Relaxed structures: Pm-3m NbIr3(110) on Cmm2 V2MoO8(010)

2 cells of NbIr3(110) on 3 of V2MoO8(010), with [001] along [001]; the film is strained by +2.9% and −0.3% in the plane and −0.6% along its normal. The learned potential PET-MAD placed the film on the substrate, for up to three pairs of terminations. DFT then relaxed up to 6 Å on each side of the interface, with the rest of the substrate held and the rest of the film rigid, and the same atoms of each slab alone.

The interface (30 Ir, 9 Mo, 10 Nb, 72 O and 18 V atoms), relaxed in r2SCAN+rVV10:
139
Lattice="0 3.9991 0 -10.9626 0 0 0 0 56" pbc="T T F"
O -9.259 3.449 7.435
O -5.604 3.449 7.435
O -1.95 3.449 7.435
O -7.374 1.367 7.603
O -3.72 1.367 7.603
O -0.066 1.367 7.603
V -10.895 3.779 7.84
V -7.241 3.779 7.84
V -3.586 3.779 7.84
O -7.309 3.598 9.575
O -3.655 3.598 9.575
O -0.001 3.598 9.575
O -7.394 1.61 11.446
O -3.74 1.61 11.446
O -0.086 1.61 11.446
Mo -7.438 3.913 11.444
Mo -3.784 3.913 11.444
Mo -0.13 3.913 11.444
O -9.191 3.528 11.453
O -5.537 3.528 11.453
O -1.883 3.528 11.453
O -7.308 3.604 13.311
O -3.654 3.604 13.311
O 0 3.604 13.311
O -7.308 1.577 15.035
O -3.654 1.577 15.035
O 0 1.577 15.035
V -7.308 3.973 15.043
V -3.654 3.973 15.043
V 0 3.973 15.043
O -9.136 3.65 15.445
O -5.481 3.65 15.445
O -1.827 3.65 15.445
O -7.308 3.65 17.022
O -3.654 3.65 17.022
O 0 3.65 17.022
O -9.136 1.577 17.432
O -5.481 1.577 17.432
O -1.827 1.577 17.432
V -9.136 3.973 17.424
V -5.481 3.973 17.424
V -1.827 3.973 17.424
O -9.136 3.604 19.157
O -5.481 3.604 19.157
O -1.827 3.604 19.157
O -9.136 1.603 21.033
O -5.481 1.603 21.033
O -1.827 1.603 21.033
O -7.308 3.535 21.033
O -3.654 3.535 21.033
O 0 3.535 21.033
Mo -9.136 3.897 21.033
Mo -5.481 3.897 21.033
Mo -1.827 3.897 21.033
O -9.136 3.604 22.91
O -5.481 3.604 22.91
O -1.827 3.604 22.91
O -9.136 1.577 24.634
O -5.481 1.577 24.634
O -1.827 1.577 24.634
V -9.136 3.973 24.642
V -5.481 3.973 24.642
V -1.827 3.973 24.642
O -7.308 3.65 25.044
O -3.654 3.65 25.044
O 0 3.65 25.044
O -9.136 3.65 26.622
O -5.481 3.65 26.622
O -1.827 3.65 26.622
O -7.308 1.577 27.031
O -3.654 1.577 27.031
O 0 1.577 27.031
V -7.308 3.973 27.023
V -3.654 3.973 27.023
V 0 3.973 27.023
O -7.308 3.604 28.756
O -3.654 3.604 28.756
O 0 3.604 28.756
Mo -10.957 3.845 30.572
Mo -7.309 3.841 30.575
Mo -3.651 3.775 30.632
O -7.303 1.549 30.674
O -3.652 1.48 30.728
O -10.961 1.552 30.666
O -5.491 3.439 30.712
O -1.812 3.442 30.706
O -9.132 3.456 30.652
O -10.876 3.628 32.605
O -7.383 3.631 32.624
O -3.639 3.418 32.701
V -10.898 3.804 34.236
V -7.371 3.791 34.258
V -3.642 3.587 34.378
O -3.635 1.258 34.635
O -0.002 1.489 34.624
O -7.287 1.478 34.664
O -5.641 3.317 34.739
O -1.627 3.327 34.744
O -9.131 3.413 34.757
Nb -0.944 2.13 36.39
Ir -9.039 2.163 36.447
Nb -6.222 2.15 36.383
Ir -3.576 2.099 36.563
Ir -10.449 0.11 37.693
Ir -7.664 0.125 37.709
Ir -4.939 0.11 37.797
Ir -2.207 0.104 37.8
Nb -9.053 2.121 39.071
Ir -6.325 2.103 39.111
Ir -0.817 2.1 39.114
Nb -3.574 2.116 39.162
Ir -10.42 0.116 40.471
Ir -7.684 0.117 40.472
Ir -4.955 0.114 40.5
Ir -2.186 0.114 40.5
Nb -6.31 2.114 41.85
Nb -0.829 2.114 41.85
Ir -9.051 2.116 41.85
Ir -3.57 2.116 41.85
Ir -10.421 0.114 43.217
Ir -7.68 0.115 43.214
Ir -4.94 0.114 43.217
Ir -2.199 0.115 43.214
Nb -9.051 2.117 44.606
Ir -6.311 2.115 44.574
Nb -3.57 2.117 44.606
Ir -0.83 2.115 44.574
Ir -10.423 0.115 45.928
Ir -7.678 0.111 45.927
Ir -4.941 0.115 45.928
Ir -2.196 0.111 45.927
Ir -9.049 2.115 47.275
Ir -3.568 2.115 47.275
Nb -6.308 2.119 47.391
Nb -0.827 2.119 47.391
Ir -10.441 0.114 48.531
Ir -7.65 0.116 48.531
Ir -4.96 0.114 48.531
Ir -2.169 0.116 48.531

The strained slab of Pm-3m NbIr3(110) alone (30 Ir and 10 Nb atoms), relaxed in r2SCAN+rVV10:
40
Lattice="0 3.9991 0 -10.9626 0 0 0 0 25.6" pbc="T T F"
Ir -8.977 2.08 6.825
Nb -6.236 2.081 6.827
Ir -3.496 2.081 6.825
Nb -0.755 2.081 6.827
Ir -10.358 0.081 7.911
Ir -7.595 0.081 7.911
Ir -4.877 0.081 7.911
Ir -2.114 0.081 7.911
Nb -8.977 2.082 9.401
Ir -6.236 2.081 9.368
Nb -3.495 2.082 9.401
Ir -0.755 2.081 9.368
Ir -10.349 0.081 10.736
Ir -7.604 0.081 10.735
Ir -4.868 0.082 10.736
Ir -2.123 0.082 10.735
Ir -8.977 2.083 12.112
Nb -6.235 2.081 12.112
Ir -3.496 2.083 12.112
Nb -0.754 2.081 12.112
Ir -10.347 0.081 13.479
Ir -7.606 0.081 13.477
Ir -4.865 0.081 13.479
Ir -2.124 0.081 13.477
Ir -6.237 2.082 14.836
Ir -0.755 2.082 14.836
Nb -8.977 2.084 14.868
Nb -3.495 2.084 14.868
Ir -10.348 0.081 16.19
Ir -7.603 0.078 16.189
Ir -4.867 0.081 16.19
Ir -2.122 0.078 16.189
Ir -8.975 2.082 17.537
Ir -3.493 2.082 17.537
Nb -6.234 2.086 17.653
Nb -0.752 2.086 17.653
Ir -10.367 0.08 18.794
Ir -7.576 0.082 18.793
Ir -4.886 0.08 18.794
Ir -2.095 0.082 18.793

The interface (30 Ir, 9 Mo, 10 Nb, 72 O and 18 V atoms), relaxed in r2SCAN+rVV10:
139
Lattice="0 3.9991 0 -10.9626 0 0 0 0 56" pbc="T T F"
O -9.259 3.449 7.466
O -5.604 3.449 7.466
O -1.95 3.449 7.466
O -7.374 1.367 7.633
O -3.72 1.367 7.633
O -0.066 1.367 7.633
V -10.895 3.779 7.87
V -7.241 3.779 7.87
V -3.586 3.779 7.87
O -7.309 3.598 9.605
O -3.655 3.598 9.605
O -0.001 3.598 9.605
O -7.394 1.61 11.477
O -3.74 1.61 11.477
O -0.086 1.61 11.477
O -9.191 3.528 11.483
O -5.537 3.528 11.483
O -1.883 3.528 11.483
Mo -7.438 3.913 11.475
Mo -3.784 3.913 11.475
Mo -0.13 3.913 11.475
O -7.308 3.604 13.341
O -3.654 3.604 13.341
O 0 3.604 13.341
O -7.308 1.577 15.066
O -3.654 1.577 15.066
O 0 1.577 15.066
V -7.308 3.973 15.074
V -3.654 3.973 15.074
V 0 3.973 15.074
O -9.136 3.65 15.476
O -5.481 3.65 15.476
O -1.827 3.65 15.476
O -7.308 3.65 17.053
O -3.654 3.65 17.053
O 0 3.65 17.053
O -9.136 1.577 17.463
O -5.481 1.577 17.463
O -1.827 1.577 17.463
V -9.136 3.973 17.455
V -5.481 3.973 17.455
V -1.827 3.973 17.455
O -9.136 3.604 19.187
O -5.481 3.604 19.187
O -1.827 3.604 19.187
O -9.136 1.603 21.064
O -5.481 1.603 21.064
O -1.827 1.603 21.064
O -7.308 3.535 21.064
O -3.654 3.535 21.064
O 0 3.535 21.064
Mo -9.136 3.897 21.064
Mo -5.481 3.897 21.064
Mo -1.827 3.897 21.064
O -9.136 3.604 22.941
O -5.481 3.604 22.941
O -1.827 3.604 22.941
O -9.136 1.577 24.665
O -5.481 1.577 24.665
O -1.827 1.577 24.665
V -9.136 3.973 24.673
V -5.481 3.973 24.673
V -1.827 3.973 24.673
O -7.308 3.65 25.075
O -3.654 3.65 25.075
O 0 3.65 25.075
O -9.136 3.65 26.652
O -5.481 3.65 26.652
O -1.827 3.65 26.652
O -7.308 1.577 27.062
O -3.654 1.577 27.062
O 0 1.577 27.062
V -7.308 3.973 27.054
V -3.654 3.973 27.054
V 0 3.973 27.054
O -7.308 3.604 28.787
O -3.654 3.604 28.787
O 0 3.604 28.787
Mo -3.65 3.824 30.647
Mo -10.96 3.854 30.612
Mo -7.307 3.852 30.619
O -3.653 1.53 30.719
O -10.96 1.558 30.692
O -7.305 1.556 30.693
O -9.137 3.478 30.712
O -5.483 3.471 30.744
O -1.819 3.467 30.717
O -7.35 3.592 32.636
O -0.004 3.585 32.628
O -3.611 3.532 32.683
V -7.311 3.774 34.291
V -0.014 3.805 34.271
V -3.663 3.724 34.358
O -0.113 1.461 34.531
O -7.264 1.422 34.645
O -3.673 1.405 34.615
O -5.55 3.354 34.69
O -9.162 3.416 34.75
O -1.745 3.413 34.833
Ir -0.912 2.339 36.413
Ir -6.377 2.41 36.398
Ir -3.721 2.197 36.512
Ir -9.188 2.402 36.491
Nb -2.331 0.229 37.687
Nb -7.778 0.337 37.711
Ir -5.044 0.226 37.802
Ir -10.532 0.357 37.751
Ir -9.16 2.296 39.132
Ir -6.434 2.264 39.088
Ir -3.676 2.264 39.138
Ir -0.943 2.294 39.092
Nb -10.537 0.301 40.429
Nb -5.049 0.278 40.437
Ir -7.789 0.289 40.454
Ir -2.304 0.288 40.46
Ir -9.162 2.289 41.827
Ir -6.421 2.29 41.824
Ir -3.68 2.289 41.827
Ir -0.939 2.29 41.824
Ir -10.532 0.292 43.192
Nb -7.791 0.29 43.192
Ir -5.051 0.292 43.192
Nb -2.31 0.29 43.192
Ir -9.159 2.288 44.557
Ir -6.423 2.288 44.558
Ir -3.678 2.288 44.557
Ir -0.942 2.288 44.558
Nb -10.533 0.289 45.916
Ir -7.792 0.29 45.932
Nb -5.052 0.289 45.916
Ir -2.31 0.29 45.932
Ir -9.155 2.288 47.377
Ir -6.428 2.288 47.38
Ir -3.673 2.288 47.377
Ir -0.947 2.288 47.38
Ir -10.53 0.29 48.484
Nb -7.79 0.288 48.495
Ir -5.049 0.29 48.484
Nb -2.309 0.288 48.495

The strained slab of Pm-3m NbIr3(110) alone (30 Ir and 10 Nb atoms), relaxed in r2SCAN+rVV10:
40
Lattice="0 3.9991 0 -10.9626 0 0 0 0 25.6" pbc="T T F"
Ir -9.132 2.304 6.809
Ir -6.45 2.304 6.809
Ir -3.651 2.304 6.809
Ir -0.968 2.304 6.809
Nb -7.791 0.305 7.976
Nb -2.31 0.304 7.976
Ir -10.532 0.304 8.061
Ir -5.051 0.304 8.061
Ir -9.167 2.304 9.431
Ir -6.416 2.303 9.43
Ir -3.686 2.304 9.43
Ir -0.935 2.304 9.43
Nb -10.532 0.305 10.749
Nb -5.051 0.305 10.749
Ir -7.792 0.304 10.78
Ir -2.31 0.304 10.779
Ir -9.162 2.304 12.125
Ir -6.421 2.304 12.123
Ir -3.68 2.304 12.125
Ir -0.94 2.304 12.123
Ir -10.533 0.306 13.491
Nb -7.791 0.304 13.491
Ir -5.051 0.306 13.491
Nb -2.31 0.304 13.491
Ir -9.159 2.302 14.856
Ir -6.423 2.301 14.857
Ir -3.678 2.302 14.856
Ir -0.942 2.301 14.857
Nb -10.533 0.303 16.215
Ir -7.792 0.304 16.231
Nb -5.052 0.303 16.215
Ir -2.311 0.304 16.231
Ir -9.155 2.302 17.676
Ir -6.428 2.302 17.679
Ir -3.673 2.302 17.676
Ir -0.947 2.302 17.679
Ir -10.53 0.304 18.783
Nb -7.79 0.302 18.793
Ir -5.049 0.304 18.783
Nb -2.309 0.302 18.793
